Relaxed point defects in GaAlCu2O4 (Pbcn)

Each is one defect in a periodic cell, named by the atoms that it adds and removes. Nearby atoms may have rearranged, and its site needn't be the most stable one. Unless it was free, the lattice is the bulk crystal's, which may come from another functional.

N in place of one O atom (Al32Cu64Ga32NO127, charge -1), loosely relaxed in r2SCAN:
256
Lattice="-11.3623 0 10.0566 11.3623 0 10.0566 0 11.6384 10.0566" pbc="T T T"
Ga 0.087 0.735 1.31
N 1.048 0.767 2.968
Al 0.035 2.177 3.757
Cu -2.855 0.734 4.631
O -1.018 0.79 4.609
O -0.968 3.596 4.645
Cu 2.827 2.181 5.445
O 0.974 2.252 5.449
O 0.996 5.054 5.49
Al -5.683 0.714 6.288
Ga -0.005 0.742 6.277
Al 5.685 0.713 6.286
Al -0.003 3.623 6.286
Ga 0 6.558 6.284
O -4.688 2.134 7.088
Cu -2.831 2.189 7.126
O -0.999 5.046 7.089
Cu -2.853 5.096 7.122
O -0.979 2.238 7.175
O -6.655 0.679 7.93
O 4.71 0.68 7.931
O 0.973 3.595 7.938
Cu 2.85 0.725 7.959
O 0.993 0.781 8.008
Cu 2.829 3.631 7.959
O 4.686 3.685 7.998
O 0.996 6.593 7.996
Ga -5.681 2.171 8.802
Al -0.001 2.198 8.801
Ga 5.686 2.168 8.801
Ga -0.002 5.078 8.8
Al -0.001 8.011 8.796
Cu -2.848 0.724 9.637
O -0.995 0.778 9.61
Cu -2.83 3.633 9.637
O -4.686 3.691 9.599
O 6.675 3.687 9.602
Cu -2.854 6.54 9.635
O -1.001 6.586 9.597
O -4.703 0.679 9.669
O 6.667 0.679 9.675
Cu 8.535 0.726 9.661
O -0.976 3.587 9.679
O -0.98 9.388 9.656
O 0.976 2.232 10.446
O -6.657 5.143 10.442
O 4.706 5.139 10.442
O 0.969 8.031 10.433
O -6.671 2.134 10.513
O 4.688 2.131 10.513
Cu -8.53 2.2 10.481
Cu 2.832 2.187 10.475
O 0.996 5.037 10.515
Cu 2.85 5.096 10.477
Cu 2.825 8.003 10.476
O 1.005 10.816 10.473
Al -5.675 0.712 11.314
Ga 0.004 0.74 11.315
Al 5.688 0.713 11.315
Ga -5.681 3.649 11.314
Al 0 3.621 11.317
Ga 5.681 3.648 11.316
Al -5.684 6.533 11.314
Al 5.68 6.531 11.314
Ga -0.002 6.554 11.314
Al -0.007 9.436 11.312
O -4.678 2.137 12.113
O 6.676 2.134 12.118
Cu 8.533 2.203 12.147
O -0.999 5.034 12.117
Cu 8.508 5.101 12.149
O -4.688 7.951 12.115
Cu -2.831 8.002 12.149
O -1.013 10.821 12.09
Cu -2.848 10.892 12.135
Cu -2.826 2.188 12.151
O -0.971 2.229 12.19
O 10.37 2.272 12.177
O -4.708 5.143 12.185
Cu -2.853 5.096 12.151
O 6.652 5.14 12.186
O -0.98 8.026 12.18
O 0.983 9.355 12.938
Cu -8.502 0.716 12.986
O -6.627 0.677 12.955
Cu 2.855 0.725 12.992
O 4.71 0.679 12.957
O 1.001 0.779 13.029
O -10.39 3.633 12.951
Cu -8.535 3.63 12.987
O 0.975 3.586 12.959
Cu 2.83 3.634 12.993
O -6.674 3.687 13.025
O 4.685 3.687 13.029
O -6.655 6.499 12.958
Cu 2.849 6.544 12.992
O 4.707 6.499 12.957
O 0.994 6.581 13.029
Cu 2.834 9.444 12.978
O 4.693 9.506 13.025
Ga -5.681 2.169 13.826
Al 0.002 2.197 13.831
Ga 5.684 2.171 13.83
Al -5.682 5.104 13.827
Ga -0.002 5.082 13.829
Al 5.681 5.107 13.829
Ga -5.677 7.991 13.829
Al -0.001 8.024 13.824
Ga 5.682 7.992 13.827
Ga 0.086 10.941 13.798
O -0.992 0.778 14.632
O -4.683 3.687 14.63
O 6.679 3.689 14.631
O -0.998 6.598 14.63
O -4.676 9.507 14.63
O 6.683 9.504 14.631
O -4.699 0.68 14.704
Cu -2.846 0.723 14.67
O 6.651 0.68 14.703
Cu -2.829 3.634 14.667
O -0.974 3.588 14.701
Cu 8.54 3.632 14.662
O -4.707 6.497 14.7
Cu -2.852 6.549 14.664
O 6.655 6.499 14.7
Cu 8.511 6.542 14.665
O -0.954 9.427 14.689
Cu -2.81 9.479 14.654
O -6.673 2.131 15.541
O 4.685 2.134 15.542
O 0.974 2.232 15.471
Cu 2.829 2.189 15.509
O 0.995 5.042 15.541
Cu -8.512 5.094 15.503
O -6.655 5.14 15.47
Cu 2.85 5.099 15.506
O 4.707 5.142 15.471
Cu -8.531 8.006 15.506
O -6.675 7.952 15.541
O 0.975 8.043 15.473
Cu 2.83 8.011 15.502
O 4.687 7.953 15.541
Cu 2.853 10.922 15.515
O -6.654 10.958 15.471
O 4.714 10.962 15.471
O 1.004 10.851 15.591
Ga 0.002 0.74 16.35
Ga -5.682 3.646 16.34
Al -0.001 3.625 16.345
Ga 5.682 3.65 16.344
Al -5.681 6.53 16.342
Al 5.68 6.535 16.342
Ga 0 6.564 16.34
Al -0.001 9.45 16.335
Ga -5.677 9.468 16.342
Ga 5.682 9.472 16.341
O -4.683 2.133 17.147
O -0.999 5.048 17.138
O -4.685 7.949 17.143
O 6.676 7.953 17.144
Cu -2.828 2.185 17.188
O -0.974 2.232 17.216
O -4.709 5.139 17.214
Cu -2.853 5.098 17.179
O 6.653 5.143 17.214
Cu -2.83 8.01 17.174
Cu 8.532 8.005 17.179
O 10.386 8.047 17.208
O -0.976 8.054 17.212
Cu -2.852 10.918 17.182
O -1.001 10.861 17.159
Cu 8.514 10.917 17.187
O -4.708 10.96 17.215
O 6.658 10.96 17.218
Cu 2.851 0.723 18.026
O 0.998 0.779 18.048
O 0.972 3.596 17.977
Cu 2.827 3.635 18.023
Cu -8.512 6.541 18.018
O -6.655 6.497 17.984
Cu 2.849 6.545 18.019
O 4.706 6.501 17.985
O -10.389 9.401 17.976
O 0.973 9.404 17.993
Cu -8.535 9.452 18.022
Cu 2.828 9.456 18.016
O 4.684 3.689 18.056
O 0.995 6.6 18.054
O -6.677 9.505 18.054
O 4.686 9.509 18.055
Al 0.002 2.197 18.868
Al -5.683 5.104 18.856
Ga -0.002 5.085 18.854
Al 5.679 5.108 18.857
Ga -5.682 7.989 18.856
Al -0.002 8.021 18.855
Ga 5.679 7.992 18.856
Al -5.68 10.925 18.858
Ga 0.002 10.901 18.854
Al 5.686 10.928 18.858
O -0.972 0.779 19.681
Cu -2.831 3.637 19.694
O -0.98 3.604 19.717
O -4.709 6.496 19.727
Cu -2.853 6.545 19.692
O 6.652 6.501 19.728
O -1 6.607 19.654
O -0.974 9.412 19.733
Cu 8.531 9.446 19.693
O -4.684 9.502 19.655
Cu -2.828 9.453 19.692
O 6.675 9.505 19.659
O 0.982 2.271 20.47
Cu 2.846 5.098 20.535
Cu 2.828 8.007 20.533
O 0.974 8.056 20.499
Cu -8.506 10.893 20.532
Cu 2.854 10.917 20.531
O -6.647 10.957 20.499
O 4.711 10.962 20.499
O 0.989 5.058 20.564
O -6.678 7.95 20.569
O 4.684 7.954 20.57
O 1 10.863 20.572
Al -0.008 3.625 21.372
Ga -0.002 6.565 21.371
Al 0.002 9.446 21.371
Ga -5.678 9.467 21.37
Ga 5.683 9.47 21.372
O -1.003 5.067 22.165
O -4.684 7.948 22.17
Cu -2.829 8.007 22.207
O -0.975 8.061 22.244
Cu -2.844 10.915 22.207
O -0.991 10.865 22.176
O -4.697 10.955 22.24
O 6.656 10.96 22.244
Cu 2.849 6.54 23.049
O 0.977 9.412 23.014
Cu 2.833 9.451 23.049
O 0.996 6.609 23.083
O 4.688 9.507 23.087
Ga -0.004 5.08 23.883
Al 0.002 8.019 23.885
Al -5.675 10.926 23.885
Ga 0.004 10.902 23.888
Al 5.687 10.926 23.886
O -0.997 6.604 24.686
Cu -2.826 9.453 24.724
O -0.971 9.412 24.757
O 0.976 8.053 25.525
O 0.998 10.863 25.598
Cu 2.853 10.914 25.565
Al 0.002 9.442 26.402
O -0.995 10.861 27.201
Ga -0.004 10.9 28.925
